Relaxed surfaces of HfV26 (Im-3m)

Miller indices refer to the conventional cell with roughly a = 9.1 Å. A slab's termination, or an adsorbate's site, needn't be the most stable one. Unless it was free, the lattice is the bulk crystal's, which may come from another functional.

A (110) slab (2 Hf and 52 V atoms, net moment 2.5 μB), relaxed in r2SCAN with the first 18 atoms held:
54
Lattice="7.8448 0 0 -2.7222 7.5269 0 0 0 25.6573" pbc="T T F"
V 1.66 2.5 11.677
V 4.352 2.455 11.743
V 3.462 5.027 11.677
V 0.771 5.072 11.743
V 0 0 11.769
V 2.605 0.019 11.754
V 6.93 2.506 11.755
V -1.807 5.021 11.755
V 2.518 7.508 11.754
V 0.857 1.191 13.889
V 3.502 1.162 13.889
V 6.082 1.277 13.889
V -0.14 3.724 13.889
Hf 2.561 3.763 13.889
V 5.263 3.803 13.889
V -0.959 6.25 13.889
V 4.266 6.336 13.889
V 1.62 6.365 13.889
Hf 5.122 7.525 7.264
V 2.684 0.017 7.628
V 4.364 2.452 7.628
V 1.708 2.592 7.634
V 3.411 4.933 7.634
V 0.756 5.073 7.629
V 2.437 7.508 7.629
V 6.882 2.596 7.685
V -1.762 4.928 7.687
V 0.872 1.226 9.634
V 4.249 6.3 9.634
V 3.499 1.267 9.661
V 6.077 1.265 9.654
V -0.049 3.758 9.669
V 2.559 3.763 9.652
V 5.168 3.768 9.669
V -0.956 6.261 9.653
V 1.621 6.258 9.661
V 0.006 0.005 16.003
V 2.606 0.017 16.014
V 5.244 0.008 16.013
V 4.365 2.482 16.01
V 6.936 2.5 16.014
V -1.778 5.038 16.023
V 0.774 5.055 16.022
V 1.657 2.472 16.089
V 3.464 5.057 16.127
V 3.522 1.245 18.015
V 6.044 1.313 18.003
V 5.217 3.756 18.019
V -0.92 6.212 18.024
V 1.589 6.344 18.001
V 4.313 6.365 18.048
V 0.847 1.212 18.058
V -0.04 3.762 18.062
V 2.551 3.793 18.052

A (100) slab (3 Hf and 78 V atoms, net moment 2.3 μB), relaxed in r2SCAN with the first 27 atoms held:
81
Lattice="9.1047 0 0 -0.1386 9.1036 0 0 0 27.2135" pbc="T T F"
V 4.488 1.535 12.051
V 1.418 1.579 12.078
V 7.485 1.596 12.095
V 1.328 4.647 12.105
Hf 4.414 4.62 12.078
V 7.499 4.593 12.051
V 1.343 7.645 12.061
V 4.34 7.705 12.105
V 7.409 7.661 12.078
V 9.04 0.063 13.545
V 2.932 0.108 13.605
V 5.971 0.091 13.589
V 2.862 3.044 13.63
V 8.966 3.132 13.589
V 5.966 6.195 13.63
V 8.902 6.17 13.605
V 5.965 3.092 13.678
V 2.792 6.217 13.651
V 7.415 1.664 15.03
V 4.414 1.624 15.119
V 1.413 1.713 15.078
V 1.343 4.648 15.103
V 7.409 4.666 15.119
V 1.344 7.643 15.056
V 4.339 7.69 15.103
V 7.275 7.665 15.078
V 4.34 4.693 15.162
Hf 9.066 0.038 7.363
V 3.048 -0.001 7.683
V 6.092 2.967 7.66
V -0.041 3.079 7.709
V 2.953 3.089 7.682
V -0.092 6.056 7.683
V 2.915 6.096 7.684
V 5.923 6.104 7.682
V 5.887 9.097 7.709
V 4.472 4.563 9.034
V 1.496 1.543 9.055
V 4.497 1.563 9.057
V 7.523 1.558 9.07
V 1.421 4.581 9.069
V 7.471 4.584 9.057
V 1.346 7.642 9.062
V 4.408 7.613 9.069
V 7.446 7.585 9.055
V 9.046 0.058 10.525
V 2.88 3.032 10.505
V 6.033 3.026 10.51
V 2.84 6.17 10.49
V 5.978 6.178 10.505
V 6.041 0.03 10.557
V 2.986 0.05 10.555
V 9.028 3.063 10.557
V 8.961 6.117 10.555
V 2.928 0.129 16.629
Hf 8.959 0.143 16.634
V 5.882 0.166 16.641
V 2.855 3.182 16.648
V 5.879 3.177 16.634
V 8.89 3.219 16.641
V 2.797 6.212 16.64
V 5.828 6.201 16.648
V 8.882 6.174 16.629
V 4.351 1.7 18.143
V 1.293 4.712 18.126
V 4.328 4.704 18.13
V 7.332 4.727 18.143
V 4.275 7.739 18.126
V 1.395 1.743 18.205
V 7.335 1.743 18.178
V 1.292 7.695 18.192
V 7.244 7.682 18.205
V 2.912 0.124 19.495
V 5.856 0.194 19.524
V 5.889 3.167 19.492
V 8.861 3.245 19.524
V 2.759 3.287 19.538
V 2.765 6.244 19.524
V 8.887 6.19 19.495
V 5.722 6.295 19.538
V 8.821 0.279 19.591

A (211) slab (3 Hf and 78 V atoms), relaxed in r2SCAN:
81
Lattice="7.8448 0 0 -0.1609 12.9726 0 0 0 25.0193" pbc="T T F"
V 6.824 3.794 7.611
V 4.329 4.114 7.739
V 4.265 8.509 7.742
V 1.669 8.712 7.727
V 6.865 8.944 7.748
V 1.594 12.816 7.735
V 4.128 12.883 7.7
V 1.68 4.038 7.774
V 6.709 12.856 7.807
Hf -0.075 6.287 8.545
V 2.657 6.353 8.832
V 2.633 1.925 8.943
V 5.214 1.98 8.922
V 5.125 6.285 8.875
V 2.547 10.649 8.94
V 5.134 10.678 8.855
V 0.032 1.979 8.954
V -0.056 10.671 8.973
V 3.501 4.124 10.042
V 6.115 4.081 10.045
V 3.417 12.725 9.958
V 0.749 12.787 10.023
V 0.864 4.089 10.07
V 0.85 8.434 10.057
V 3.475 8.451 10.061
V 6.05 8.471 10.06
V 5.967 12.766 10.074
V 7.005 1.938 11.324
V 1.757 2.017 11.286
V 4.401 1.971 11.284
V 1.741 6.233 11.3
V 4.355 6.255 11.32
V 6.941 6.281 11.264
V 1.643 10.499 11.287
V 4.32 10.523 11.297
V 6.903 10.552 11.345
V 0.037 4.105 12.493
V 2.68 4.076 12.522
V 5.283 4.098 12.495
V 0 8.359 12.523
V 2.604 8.381 12.496
V 5.246 8.352 12.525
V -0.132 12.694 12.54
Hf 2.561 12.715 12.509
V 5.255 12.735 12.478
V 0.964 1.935 13.721
V 6.225 1.906 13.673
V 3.64 1.959 13.731
V 0.928 6.203 13.698
V 3.542 6.224 13.718
V 3.526 10.44 13.732
V 0.882 10.486 13.734
V 6.124 10.519 13.694
V 6.188 6.176 13.754
V 4.42 8.369 14.948
V 7.001 12.664 14.944
V 1.809 4.006 14.957
V 4.433 4.023 14.961
V 7.079 3.986 14.958
V 1.782 8.334 14.976
V 7.014 8.376 14.973
V 4.374 12.643 14.995
V 1.706 12.705 15.06
V 5.34 1.786 16.045
V 2.736 1.808 16.078
V 0.159 6.172 16.143
V 0.07 10.477 16.096
V 2.651 10.533 16.075
V 5.252 10.479 16.064
V 0.15 1.779 16.163
V 2.626 6.104 16.186
Hf 5.359 6.17 16.473
V 3.603 8.419 17.244
V 6.258 12.574 17.212
V 6.263 3.513 17.27
V 3.614 3.746 17.291
V 1.019 3.948 17.276
V 0.954 8.344 17.278
V 0.995 12.546 17.318
V 3.528 12.614 17.283
V 6.305 8.664 17.407
